Relaxed point defects in MoNa2O4 (Fd-3m)

Each is one defect in a periodic cell, named by the atoms that it adds and removes. Nearby atoms may have rearranged, and its site needn't be the most stable one. Unless it was free, the lattice is the bulk crystal's, which may come from another functional.

O in place of one Mo atom (Mo11Na24O49, charge +3, atomic moments summing to 0.9 μB), loosely relaxed in r2SCAN:
84
Lattice="-9.0672 -4.5336 4.5336 -4.5336 4.5336 9.0672 -4.5336 9.0672 -4.5336" pbc="T T T"
O -6.947 6.695 -2.359
Na -4.637 6.662 -2.254
Na -8.809 4.48 -0.185
O -4.674 2.33 -0.07
Na -2.434 2.298 -0.056
O -6.609 4.459 -0.07
O -9.171 6.89 -0.064
Na -6.744 6.791 0.007
O -4.381 6.711 0.091
O -6.953 9.167 0.109
O -10.904 5.389 0.554
Mo -7.948 10.233 1.123
Mo -7.992 1.161 1.182
O -10.701 5.471 1.805
O -13.48 5.088 2.001
O -9.004 0.131 2.217
O -7.004 2.223 2.208
O -9.401 4.63 2.224
O -4.366 4.632 2.153
O -8.984 9.244 2.176
Na -2.504 -0.05 2.31
Na -4.56 2.273 2.269
O -2.076 2.281 2.284
Na -6.658 4.561 2.257
O -6.575 6.886 2.343
Na -8.779 7.008 2.305
O -4.808 -0.126 2.427
O -11.359 2.426 2.37
Mo -10.37 3.416 3.402
Mo -5.614 7.913 3.421
Mo -5.758 -1.183 3.462
O -9.295 2.458 4.362
O -11.362 4.429 4.406
O -13.645 6.876 4.387
O -6.709 8.875 4.433
O -6.786 -0.197 4.521
Na -9.107 0.078 4.547
Na -6.776 2.269 4.54
Na -4.542 4.54 4.518
O -9.148 11.508 4.467
O -11.414 0.117 4.619
O -4.434 2.177 4.629
O -6.982 4.621 4.583
O -9.028 6.648 4.593
Na -9.079 9.059 4.565
O -11.438 9.207 4.631
Na -13.708 4.535 4.693
Na -11.338 6.878 4.732
O -9.02 -2.472 4.956
O -9.021 -3.721 5.276
Mo -7.977 5.644 5.635
Mo -12.441 1.135 5.656
Mo -12.486 10.214 5.653
O -13.522 9.166 6.643
O -11.41 2.168 6.661
O -9.004 4.629 6.657
O -6.936 6.647 6.658
O -15.976 6.717 6.672
Na -6.775 0.185 6.843
Na -9.07 2.271 6.847
Na -13.62 6.793 6.805
Na -6.826 9.004 6.787
O -9.086 -0.148 6.873
O -6.664 2.469 6.922
Na -11.356 4.54 6.886
O -9.159 8.885 6.903
O -13.684 4.461 6.974
O -4.593 4.483 6.969
O -11.277 6.913 6.993
Mo -10.126 -1.199 7.856
Mo -5.64 3.46 7.965
Mo -10.188 7.913 7.969
O -11.177 -0.177 8.832
O -13.658 2.354 8.968
O -6.692 4.469 9.004
Na -15.887 6.62 8.992
Na -11.335 2.267 9.052
Na -9.132 4.531 9.072
O -8.972 2.181 9.18
O -11.498 4.673 9.244
O -13.576 6.731 9.245
Na -11.314 -0.035 11.125
Na -13.641 2.286 11.26
O -11.295 2.289 11.534

O in place of one Mo atom (Mo11Na24O49, charge +1, atomic moments summing to 0.8 μB), loosely relaxed in r2SCAN:
84
Lattice="-9.0672 -4.5336 4.5336 -4.5336 4.5336 9.0672 -4.5336 9.0672 -4.5336" pbc="T T T"
O -6.907 6.696 -2.364
Na -4.549 6.674 -2.239
O -4.683 2.342 -0.066
O -6.64 4.453 -0.084
O -9.158 6.899 -0.062
Na -2.414 2.294 -0.033
Na -8.899 4.507 0
Na -6.778 6.808 0.017
O -4.408 6.722 0.106
O -6.901 9.187 0.122
O -11.27 5.117 0.443
Mo -7.945 1.13 1.155
Mo -7.937 10.193 1.154
O -11.266 5.593 1.59
O -13.459 5.613 1.894
O -8.969 0.114 2.184
O -6.914 2.145 2.177
O -4.414 4.649 2.159
O -8.951 9.151 2.179
Na -11.316 0 2.285
Na -2.41 0.001 2.28
Na -4.557 2.252 2.302
O -11.257 2.451 2.324
Na -6.744 4.516 2.291
Na -8.903 6.782 2.297
O -4.72 -0.137 2.42
O -2.202 2.358 2.36
O -9.095 4.398 2.395
O -6.632 6.893 2.371
Mo -10.215 3.434 3.378
Mo -5.634 7.915 3.419
Mo -5.703 -1.178 3.463
O -9.247 2.389 4.427
O -11.236 4.497 4.373
O -13.681 6.857 4.425
O -6.684 8.911 4.445
O -9.164 -2.269 4.54
O -6.721 -0.166 4.507
Na -6.829 2.273 4.539
Na -4.521 4.513 4.534
O -9.154 11.507 4.493
Na -9.095 0.03 4.564
O -11.458 0.124 4.637
Na -13.593 4.531 4.634
O -8.99 6.678 4.618
Na -9.053 9.06 4.552
O -4.438 2.14 4.677
O -6.914 4.642 4.653
Na -11.333 6.823 4.689
O -11.438 9.17 4.659
O -9.086 -3.49 5.123
Mo -12.464 1.145 5.673
Mo -7.957 5.662 5.661
Mo -12.468 10.196 5.685
O -11.434 2.16 6.698
O -8.984 4.642 6.684
O -15.992 6.696 6.721
O -6.947 6.692 6.677
O -13.49 9.173 6.719
Na -6.772 0.139 6.837
Na -9.069 2.265 6.824
Na -11.336 4.517 6.819
Na -13.614 6.79 6.818
O -9.11 -0.157 6.901
O -6.645 2.409 6.935
O -13.692 4.434 6.947
O -9.157 8.901 6.916
O -4.625 4.457 6.95
O -11.258 6.906 6.97
Mo -10.155 -1.207 7.881
Mo -5.659 3.447 7.981
Mo -10.196 7.918 7.963
O -11.16 -0.162 8.9
O -13.676 2.351 8.964
O -6.779 4.409 8.963
Na -11.324 2.245 9.076
Na -9.125 4.518 9.081
Na -15.856 6.682 9.063
O -8.962 2.14 9.198
O -11.472 4.627 9.199
O -13.507 6.701 9.201
Na -11.326 -0.022 11.199
Na -13.629 2.274 11.284
O -11.241 2.31 11.505

O in place of one Mo atom (Mo11Na24O49, charge -1, atomic moments summing to 0.7 μB), loosely relaxed in r2SCAN:
84
Lattice="-9.0672 -4.5336 4.5336 -4.5336 4.5336 9.0672 -4.5336 9.0672 -4.5336" pbc="T T T"
O -6.931 6.623 -2.4
Na -4.513 6.727 -2.268
O -4.665 2.355 -0.114
O -6.659 4.439 -0.12
O -9.107 6.951 -0.147
Na -2.309 2.22 0.033
Na -8.983 4.582 0.018
Na -6.763 6.846 -0.042
O -4.444 6.667 0.17
O -6.944 9.201 0.172
O -11.265 4.861 0.318
Mo -7.928 1.17 1.1
O -12.001 5.67 1.128
Mo -7.97 10.221 1.181
O -11.269 6.483 1.938
O -8.959 0.154 2.105
O -6.903 2.174 2.144
Na -2.317 0.025 2.236
O -4.424 4.623 2.203
Na -8.99 6.781 2.22
O -8.991 9.165 2.182
Na -11.307 -0.026 2.294
Na -4.542 2.259 2.284
Na -6.763 4.537 2.268
O -4.669 -0.095 2.356
O -11.184 2.342 2.382
O -2.216 2.397 2.412
O -13.77 4.35 2.437
O -9.111 4.399 2.393
O -6.671 6.923 2.366
Mo -5.667 -1.128 3.398
Mo -10.192 3.411 3.392
Mo -5.663 7.949 3.405
O -9.225 -2.083 4.365
O -6.664 -0.078 4.418
O -9.174 2.396 4.434
O -11.203 4.419 4.437
Na -11.374 6.736 4.442
O -13.708 6.908 4.442
O -6.692 8.967 4.431
O -9.18 11.425 4.421
Na -9.064 0.075 4.54
Na -6.81 2.286 4.541
Na -9.085 9.067 4.527
Na -13.601 4.541 4.591
Na -4.519 4.522 4.559
O -6.907 4.648 4.629
O -8.987 6.682 4.598
O -11.469 9.121 4.622
O -11.478 0.117 4.653
O -4.448 2.164 4.667
Mo -7.965 5.659 5.632
Mo -12.495 10.152 5.647
Mo -12.471 1.125 5.712
O -6.959 6.698 6.641
O -11.436 2.162 6.719
O -8.975 4.641 6.677
O -16.007 6.709 6.744
O -13.52 9.155 6.701
Na -6.841 -0.063 6.755
Na -9.055 2.262 6.809
Na -11.328 4.533 6.786
Na -13.622 6.809 6.79
O -9.185 -0.101 6.931
O -6.678 2.361 6.918
O -13.701 4.447 6.934
O -4.651 4.413 6.907
O -11.229 6.914 6.889
O -9.153 8.922 6.894
Mo -10.2 -1.151 7.938
Mo -5.67 3.4 7.95
Mo -10.198 7.921 7.92
O -13.706 2.381 8.948
O -6.758 4.389 8.933
O -11.208 -0.126 8.985
Na -11.326 2.256 9.074
Na -9.087 4.51 9.062
O -11.451 4.66 9.146
O -13.487 6.738 9.149
Na -15.899 6.874 9.123
O -8.971 2.136 9.171
Na -13.599 2.269 11.279
Na -11.372 0.046 11.408
O -11.201 2.382 11.421

Na in place of one O atom (Mo12Na25O47, charge +1), relaxed in r2SCAN:
84
Lattice="-9.0672 -4.5336 4.5336 -4.5336 4.5336 9.0672 -4.5336 9.0672 -4.5336" pbc="T T T"
O -6.919 6.633 -2.401
Na -4.568 6.685 -2.231
O -6.697 4.437 -0.068
Na -2.32 2.324 0.022
O -4.66 2.375 -0.027
O -11.428 4.432 -0.011
Na -9.09 4.492 0.007
Na -6.782 6.782 -0.008
O -9.196 6.851 0.004
O -4.441 6.679 0.13
O -6.878 9.177 0.081
Mo -12.917 5.106 0.675
Mo -7.871 10.175 1.148
Mo -7.913 1.117 1.167
Na -12.165 7.537 1.824
O -8.949 0.107 2.192
O -6.904 2.144 2.207
O -13.603 4.437 2.163
O -4.411 4.622 2.186
O -8.815 9.092 2.204
Na -11.329 -0.005 2.285
Na -2.345 -0.04 2.295
Na -4.554 2.248 2.33
O -9.224 4.482 2.345
Na -6.778 4.51 2.263
Na -8.801 6.774 2.338
O -11.254 2.389 2.361
O -2.206 2.37 2.407
O -6.578 6.875 2.371
O -4.712 -0.12 2.551
Mo -10.255 3.458 3.363
Mo -5.6 7.922 3.412
Mo -5.705 -1.167 3.561
O -13.606 6.926 4.267
O -9.319 11.339 4.267
O -9.224 2.451 4.396
O -11.268 4.502 4.385
O -6.657 8.91 4.441
Na -9.155 0.125 4.482
Na -6.869 2.354 4.522
Na -13.595 4.521 4.5
O -11.464 0.12 4.642
Na -4.552 4.546 4.554
O -6.937 4.689 4.612
O -8.983 6.715 4.631
Na -9.005 9.015 4.6
O -11.446 9.126 4.551
O -8.999 -2.369 4.654
O -6.726 -0.209 4.71
O -4.453 2.113 4.741
Na -11.263 6.802 4.808
Mo -12.457 10.16 5.62
Mo -12.482 1.13 5.686
Mo -7.956 5.685 5.663
O -13.469 9.135 6.64
O -11.453 2.158 6.703
O -9.012 4.692 6.679
O -15.897 6.677 6.665
O -6.933 6.698 6.694
Na -9.12 2.327 6.773
Na -11.352 4.503 6.824
Na -13.582 6.782 6.845
Na -15.835 9.04 6.758
O -9.236 -0.088 6.853
O -6.791 2.745 6.85
O -13.68 4.442 6.918
O -4.606 4.541 6.892
O -9.191 8.905 6.935
Na -6.351 0.676 6.979
O -11.255 6.881 7.02
Mo -10.232 -1.125 7.916
Mo -5.665 3.58 7.961
Mo -10.21 7.92 8.005
O -11.218 -0.13 8.99
O -13.636 2.383 8.974
O -6.744 4.525 9.028
Na -15.832 6.684 9.035
Na -11.309 2.262 9.105
Na -9.079 4.548 9.078
O -8.953 2.139 9.164
O -11.419 4.618 9.225
O -13.466 6.664 9.204
Na -13.612 2.323 11.321
O -11.232 2.375 11.563

Na in place of one O atom (Mo12Na25O47, charge +3), loosely relaxed in r2SCAN:
84
Lattice="-9.0672 -4.5336 4.5336 -4.5336 4.5336 9.0672 -4.5336 9.0672 -4.5336" pbc="T T T"
O -6.869 6.716 -2.394
Na -4.541 6.693 -2.159
O -4.622 2.408 0.025
Na -2.356 2.412 0.023
Na -8.976 4.55 -0.033
O -6.646 4.503 -0.025
O -11.444 4.555 -0.035
Na -6.807 6.814 0.018
O -9.248 6.885 0.003
Mo -13.136 4.86 0.109
O -4.418 6.724 0.127
O -6.949 9.227 0.15
Mo -7.92 1.184 1.167
Mo -7.948 10.242 1.202
O -13.574 4.479 1.765
O -8.984 0.216 2.209
O -6.888 2.21 2.179
O -4.382 4.654 2.181
O -8.973 9.222 2.242
Na -11.34 0.057 2.314
O -11.267 2.484 2.297
O -9.222 4.539 2.292
Na -6.758 4.556 2.307
Na -8.804 6.873 2.307
Na -2.383 -0.032 2.352
Na -4.534 2.274 2.362
O -2.117 2.316 2.36
O -6.578 6.922 2.382
O -4.694 -0.138 2.475
Na -12.258 6.144 2.588
Mo -10.276 3.546 3.31
Mo -5.604 7.945 3.447
Mo -5.722 -1.174 3.474
O -11.358 4.703 4.171
O -13.6 6.84 4.32
O -9.313 11.637 4.315
Na -6.886 2.28 4.436
O -9.302 2.578 4.416
O -6.763 -0.162 4.501
Na -9.087 0.115 4.514
Na -4.475 4.586 4.497
O -6.676 8.918 4.476
O -8.877 -2.498 4.577
O -8.919 6.693 4.623
Na -8.999 9.043 4.586
O -11.362 9.21 4.588
O -11.406 0.177 4.674
Na -13.677 4.476 4.729
O -4.47 2.234 4.784
O -6.83 4.637 4.805
Na -11.151 6.944 4.971
Mo -12.401 10.214 5.642
Mo -12.46 1.174 5.697
Mo -7.912 5.708 5.719
Na -15.669 9.07 6.63
O -11.46 2.215 6.727
O -8.945 4.7 6.743
O -15.971 6.74 6.736
O -13.404 9.163 6.65
O -9.069 -0.252 6.83
Na -6.752 0.13 6.787
Na -9.199 2.293 6.759
O -6.9 2.339 6.753
O -6.898 6.723 6.757
Na -13.578 6.806 6.831
Na -11.336 4.557 6.916
O -9.181 8.911 6.942
O -13.672 4.486 6.99
O -11.241 6.896 7.129
O -4.641 4.574 7.16
Mo -5.924 3.372 7.751
Mo -10.154 -1.178 7.885
Mo -10.178 7.957 8.066
O -11.14 -0.12 8.895
O -6.769 4.425 8.868
O -13.644 2.375 8.983
O -8.882 2.171 9.148
Na -11.292 2.289 9.092
Na -15.693 6.664 9.061
Na -9.16 4.583 9.156
O -13.445 6.744 9.188
O -11.455 4.632 9.258
Na -13.597 2.472 11.228
O -11.244 2.32 11.492

Na in place of one O atom (Mo12Na25O47, charge -1, atomic moments summing to 1.5 μB), loosely relaxed in r2SCAN:
84
Lattice="-9.0672 -4.5336 4.5336 -4.5336 4.5336 9.0672 -4.5336 9.0672 -4.5336" pbc="T T T"
O -6.972 6.683 -2.284
Na -4.621 6.719 -2.299
Na -2.261 4.516 -2.242
O -6.706 4.426 -0.07
Na -2.269 2.276 0.041
O -4.665 2.373 -0.037
O -11.432 4.457 -0.048
Na -9.158 4.537 0.02
Na -6.815 6.807 0.024
O -9.24 6.906 -0.011
O -4.439 6.674 0.132
O -6.862 9.157 0.085
Mo -12.97 5.072 0.646
Mo -7.93 1.125 1.149
Mo -7.86 10.186 1.126
Na -12.064 7.556 1.623
O -8.97 0.108 2.161
O -6.919 2.148 2.19
O -13.663 4.456 2.185
O -4.43 4.631 2.181
O -8.79 9.114 2.195
Na -2.336 -0.012 2.299
Na -4.542 2.247 2.321
Na -6.815 4.502 2.272
Na -8.907 6.797 2.338
O -4.664 -0.085 2.445
O -11.269 2.361 2.35
O -2.202 2.381 2.417
O -9.223 4.458 2.354
O -6.624 6.876 2.382
Na -10.814 9.826 2.738
Mo -5.692 -1.131 3.445
Mo -10.261 3.421 3.359
Mo -5.623 7.918 3.409
O -9.347 11.212 4.246
O -13.626 6.924 4.35
O -9.229 2.412 4.394
O -11.262 4.465 4.394
O -6.719 -0.132 4.534
Na -9.135 0.061 4.488
Na -13.591 4.545 4.453
O -6.657 8.917 4.451
O -9.011 -2.304 4.621
O -11.468 0.108 4.647
Na -6.832 2.304 4.585
Na -4.538 4.518 4.563
O -6.934 4.663 4.59
Na -8.987 8.965 4.628
O -4.44 2.11 4.69
O -8.945 6.687 4.675
Na -11.277 6.81 4.713
O -11.431 9.135 4.77
Mo -12.48 1.125 5.687
Mo -7.935 5.631 5.689
Mo -12.491 10.189 5.734
O -15.879 6.691 6.636
O -11.443 2.151 6.7
O -9.033 4.664 6.691
O -6.915 6.66 6.709
O -13.518 9.149 6.736
Na -9.042 2.294 6.803
Na -11.348 4.501 6.808
O -4.55 4.502 6.83
Na -13.586 6.804 6.805
O -9.152 -0.113 6.886
O -6.764 2.804 6.869
O -13.69 4.427 6.916
O -11.24 6.881 6.991
O -9.175 8.918 6.959
Mo -10.209 -1.124 7.929
Mo -5.582 3.631 8.033
Mo -10.213 7.919 7.996
O -11.203 -0.082 8.968
O -13.655 2.378 8.962
Na -15.914 6.718 8.992
Na -11.307 2.259 9.094
Na -9.056 4.511 9.09
O -6.782 4.5 9.073
O -8.954 2.124 9.188
O -11.437 4.633 9.197
O -13.482 6.672 9.188
Na -11.317 -0.009 11.282
Na -13.586 2.279 11.36
O -11.215 2.386 11.453

Na in place of one O atom (Mo12Na25O47, charge -3), loosely relaxed in r2SCAN:
84
Lattice="-9.0672 -4.5336 4.5336 -4.5336 4.5336 9.0672 -4.5336 9.0672 -4.5336" pbc="T T T"
Na -4.633 6.735 -2.36
O -6.98 6.684 -2.261
O -6.716 4.427 -0.063
O -11.436 4.474 -0.062
Na -2.258 2.258 0.046
O -4.666 2.373 -0.033
Na -9.182 4.545 0.023
Na -6.825 6.801 0.031
O -9.253 6.907 0.011
O -4.444 6.673 0.112
O -6.845 9.138 0.083
Mo -13.021 5.072 0.575
Mo -7.94 1.124 1.144
Mo -7.846 10.179 1.126
Na -12.063 7.537 1.66
O -8.985 0.113 2.166
O -6.916 2.142 2.19
O -13.656 4.495 2.161
O -4.439 4.629 2.175
O -8.781 9.107 2.198
Na -2.338 -0.015 2.319
Na -4.546 2.245 2.319
O -11.286 2.346 2.335
O -9.234 4.457 2.348
Na -6.822 4.495 2.261
O -4.658 -0.073 2.443
O -2.217 2.37 2.415
Na -8.903 6.793 2.368
O -6.627 6.869 2.369
Na -10.768 9.944 2.774
Mo -5.691 -1.128 3.438
Mo -10.268 3.401 3.353
Mo -5.627 7.915 3.405
O -13.604 6.928 4.325
O -9.369 11.176 4.256
O -9.225 2.403 4.399
Na -13.589 4.549 4.433
O -11.272 4.466 4.381
O -6.719 -0.13 4.536
Na -9.122 0.061 4.5
O -6.919 4.657 4.536
O -6.663 8.915 4.455
O -8.995 -2.244 4.614
O -11.465 0.108 4.633
Na -6.821 2.307 4.602
Na -4.553 4.509 4.587
Na -8.991 8.958 4.626
O -4.435 2.103 4.686
O -8.909 6.668 4.722
Na -11.256 6.807 4.722
O -11.43 9.128 4.772
Mo -12.483 1.124 5.677
Mo -7.911 5.559 5.715
Mo -12.489 10.186 5.741
O -15.852 6.69 6.626
O -11.444 2.149 6.697
O -9.086 4.653 6.708
O -6.879 6.585 6.749
O -13.513 9.133 6.749
Na -9.005 2.31 6.808
O -6.765 2.912 6.839
Na -11.359 4.499 6.796
O -4.467 4.509 6.832
Na -13.581 6.801 6.804
Na -6.805 9.019 6.817
O -9.162 -0.105 6.884
O -13.686 4.426 6.906
O -11.253 6.874 6.988
O -9.171 8.92 6.954
Mo -10.227 -1.121 7.925
Mo -10.218 7.919 7.993
Mo -5.544 3.717 8.087
O -11.217 -0.071 8.971
O -13.652 2.373 8.96
Na -15.969 6.731 8.979
Na -11.31 2.251 9.085
Na -9.062 4.508 9.09
O -8.962 2.113 9.186
O -6.823 4.48 9.155
O -11.444 4.629 9.185
O -13.502 6.671 9.179
Na -11.294 -0.01 11.276
Na -13.577 2.275 11.363
O -11.209 2.385 11.434

Na in place of one O atom (Mo12Na25O47, charge +2, atomic moments summing to 0.9 μB), loosely relaxed in r2SCAN:
84
Lattice="-9.0672 -4.5336 4.5336 -4.5336 4.5336 9.0672 -4.5336 9.0672 -4.5336" pbc="T T T"
O -6.895 6.695 -2.369
Na -4.556 6.734 -2.193
O -4.615 2.439 0.012
Na -2.314 2.351 0.016
O -11.383 4.533 0.009
Na -9.007 4.541 -0.027
O -6.657 4.502 -0.034
Na -6.798 6.814 0.009
O -9.219 6.883 0.003
O -4.405 6.707 0.126
O -6.939 9.212 0.143
Mo -13.109 4.744 0.16
Mo -7.925 1.159 1.168
Mo -7.942 10.244 1.179
O -13.546 4.467 1.869
O -8.969 0.168 2.205
O -6.892 2.191 2.172
O -4.38 4.656 2.193
O -8.959 9.221 2.226
Na -11.327 0.043 2.305
Na -2.349 -0.018 2.321
Na -4.521 2.277 2.344
O -11.246 2.456 2.306
O -9.206 4.532 2.298
Na -6.757 4.553 2.29
Na -8.781 6.882 2.313
O -2.117 2.352 2.384
O -6.564 6.923 2.377
O -4.693 -0.13 2.487
Na -12.26 6.137 2.537
Mo -10.267 3.536 3.307
Mo -5.591 7.948 3.439
Mo -5.708 -1.183 3.483
O -11.34 4.693 4.18
O -13.564 6.855 4.308
Na -6.871 2.283 4.442
O -9.294 2.551 4.397
O -9.254 11.838 4.397
O -6.76 -0.184 4.509
Na -9.076 0.013 4.519
Na -4.512 4.574 4.546
O -6.664 8.937 4.451
O -8.914 -2.588 4.582
O -8.943 6.732 4.622
Na -9.004 9.122 4.562
O -11.354 9.212 4.597
O -11.406 0.147 4.676
O -4.438 2.219 4.72
Na -13.667 4.479 4.677
O -6.869 4.691 4.68
Na -11.159 6.955 4.967
Mo -12.409 10.215 5.636
Mo -12.451 1.156 5.695
Mo -7.916 5.72 5.671
O -13.423 9.158 6.627
O -11.448 2.205 6.717
Na -9.183 2.274 6.725
O -6.906 2.346 6.698
O -8.929 4.692 6.706
O -15.941 6.721 6.701
O -6.906 6.739 6.705
Na -15.722 9.056 6.682
O -9.084 -0.213 6.846
Na -6.735 0.189 6.792
Na -13.572 6.797 6.836
Na -11.324 4.548 6.877
O -9.186 8.938 6.937
O -13.652 4.471 6.967
O -11.233 6.894 7.118
O -4.688 4.562 7.277
Mo -6.146 3.439 7.849
Mo -10.146 -1.159 7.905
Mo -10.179 7.972 8.05
O -11.136 -0.118 8.931
O -13.644 2.386 8.998
O -6.909 4.528 9.018
Na -15.726 6.693 9.038
O -8.875 2.181 9.131
Na -11.29 2.281 9.093
O -11.46 4.63 9.233
Na -9.189 4.611 9.16
O -13.458 6.716 9.194
Na -13.594 2.38 11.294
O -11.213 2.322 11.479

Na in place of one Mo atom (Mo11Na25O48, charge -5), loosely relaxed in r2SCAN:
84
Lattice="-9.0672 -4.5336 4.5336 -4.5336 4.5336 9.0672 -4.5336 9.0672 -4.5336" pbc="T T T"
O -6.96 6.674 -2.377
Na -4.48 6.807 -2.311
O -9.06 6.984 -0.177
O -4.653 2.378 -0.113
O -11.149 4.337 -0.147
O -6.649 4.47 -0.125
Na -6.734 6.919 -0.109
Na -9.095 4.605 0.015
Na -2.226 2.212 0.062
O -6.974 9.177 0.115
O -4.483 6.667 0.249
Mo -7.826 1.137 1.094
Na -12.466 5.661 1.133
Mo -7.976 10.232 1.105
O -8.901 0.146 2.069
O -6.827 2.193 2.137
Na -2.205 0.028 2.225
O -4.47 4.612 2.249
Na -9.114 6.766 2.199
O -8.95 9.227 2.171
O -4.625 -0.078 2.333
Na -4.519 2.258 2.29
Na -6.797 4.548 2.255
Na -11.225 -0.113 2.374
O -2.245 2.434 2.447
O -9.08 4.333 2.431
O -6.686 6.929 2.366
O -11.165 6.962 2.432
O -11.146 2.218 2.45
O -13.745 4.33 2.455
Mo -5.637 -1.116 3.383
Mo -10.197 3.366 3.404
Mo -5.681 7.948 3.412
O -9.249 -2.076 4.354
O -6.617 -0.01 4.351
O -9.151 2.354 4.449
Na -9.154 8.972 4.447
O -9.249 11.32 4.353
Na -6.805 2.277 4.519
O -11.169 4.334 4.52
Na -13.586 4.6 4.509
Na -11.405 6.761 4.482
O -13.779 6.982 4.541
O -6.717 8.929 4.462
Na -9.021 -0.025 4.58
O -4.481 2.203 4.604
Na -4.539 4.514 4.556
O -6.888 4.611 4.603
O -11.431 9.226 4.649
O -11.532 0.146 4.698
O -8.931 6.656 4.671
Mo -12.496 10.232 5.624
Mo -7.939 5.6 5.661
Mo -12.505 1.136 5.775
O -15.977 6.677 6.64
O -13.486 9.177 6.626
O -8.998 4.611 6.713
O -6.942 6.647 6.658
Na -6.842 -0.041 6.758
O -11.464 2.193 6.773
Na -9.081 2.277 6.795
O -4.697 4.356 6.826
Na -11.346 4.549 6.804
O -6.727 2.374 6.874
Na -13.708 6.918 6.867
O -11.236 6.928 6.915
O -9.14 8.928 6.884
O -9.251 -0.01 6.983
O -13.727 4.47 6.952
Mo -5.678 3.376 7.922
Mo -10.19 7.947 7.92
Mo -10.218 -1.117 7.962
O -13.712 2.379 8.948
O -6.774 4.356 8.904
O -11.267 -0.078 8.975
O -8.996 2.203 9.118
Na -11.31 2.259 9.081
Na -9.044 4.514 9.062
O -11.353 4.613 9.131
O -13.353 6.669 9.119
Na -15.916 6.814 9.121
Na -11.372 0.027 11.39
Na -13.537 2.209 11.378
O -11.153 2.434 11.356

Na in place of one Mo atom (Mo11Na25O48, charge -4, atomic moments summing to 0.8 μB), loosely relaxed in r2SCAN:
84
Lattice="-9.0672 -4.5336 4.5336 -4.5336 4.5336 9.0672 -4.5336 9.0672 -4.5336" pbc="T T T"
O -6.955 6.673 -2.372
Na -4.482 6.797 -2.297
O -9.085 6.962 -0.163
O -4.649 2.38 -0.116
O -11.171 4.34 -0.131
O -6.656 4.454 -0.127
Na -6.755 6.896 -0.09
Na -9.095 4.579 0.013
Na -2.228 2.227 0.06
O -6.968 9.172 0.115
O -4.49 6.672 0.251
Mo -7.833 1.137 1.095
Na -12.486 5.652 1.109
Mo -7.972 10.225 1.108
O -8.907 0.147 2.065
O -6.833 2.186 2.139
Na -2.214 0.023 2.232
O -4.465 4.616 2.245
Na -9.118 6.771 2.205
O -8.952 9.218 2.17
O -4.627 -0.09 2.348
Na -4.52 2.258 2.292
Na -6.797 4.545 2.256
Na -11.23 -0.099 2.368
O -11.155 2.237 2.441
O -2.237 2.427 2.439
O -13.722 4.342 2.431
O -9.091 4.346 2.425
O -11.21 6.948 2.398
O -6.696 6.927 2.382
Mo -5.647 -1.122 3.389
Mo -10.197 3.371 3.401
Mo -5.682 7.948 3.415
O -9.231 -2.07 4.369
O -6.628 -0.021 4.363
O -9.155 2.364 4.446
O -9.233 11.342 4.37
Na -6.805 2.278 4.524
O -11.177 4.352 4.505
Na -13.591 4.578 4.505
Na -11.399 6.776 4.476
O -13.765 6.962 4.518
O -6.709 8.94 4.459
Na -9.137 8.989 4.463
Na -9.033 0.001 4.567
O -4.474 2.195 4.614
Na -4.533 4.517 4.556
O -6.894 4.617 4.613
O -11.536 0.149 4.692
O -8.939 6.661 4.665
O -11.429 9.22 4.653
Mo -12.492 10.227 5.631
Mo -7.94 5.613 5.66
Mo -12.506 1.137 5.767
O -15.974 6.671 6.641
O -13.487 9.175 6.633
O -8.988 4.618 6.707
O -6.94 6.654 6.658
Na -6.837 -0.019 6.772
O -11.463 2.187 6.766
Na -9.077 2.28 6.796
O -4.691 4.37 6.836
Na -11.344 4.547 6.801
Na -13.693 6.898 6.848
O -6.716 2.381 6.885
O -13.727 4.456 6.943
O -11.221 6.927 6.902
O -9.141 8.939 6.891
O -9.244 -0.016 6.973
Mo -5.671 3.384 7.929
Mo -10.186 7.947 7.917
Mo -10.211 -1.122 7.953
O -6.762 4.371 8.912
O -11.252 -0.089 8.973
O -13.715 2.381 8.952
O -8.985 2.196 9.128
Na -11.308 2.258 9.08
Na -9.043 4.517 9.067
O -11.355 4.616 9.135
O -13.349 6.671 9.111
Na -15.9 6.8 9.115
Na -11.37 0.018 11.384
Na -13.538 2.225 11.374
O -11.16 2.425 11.364
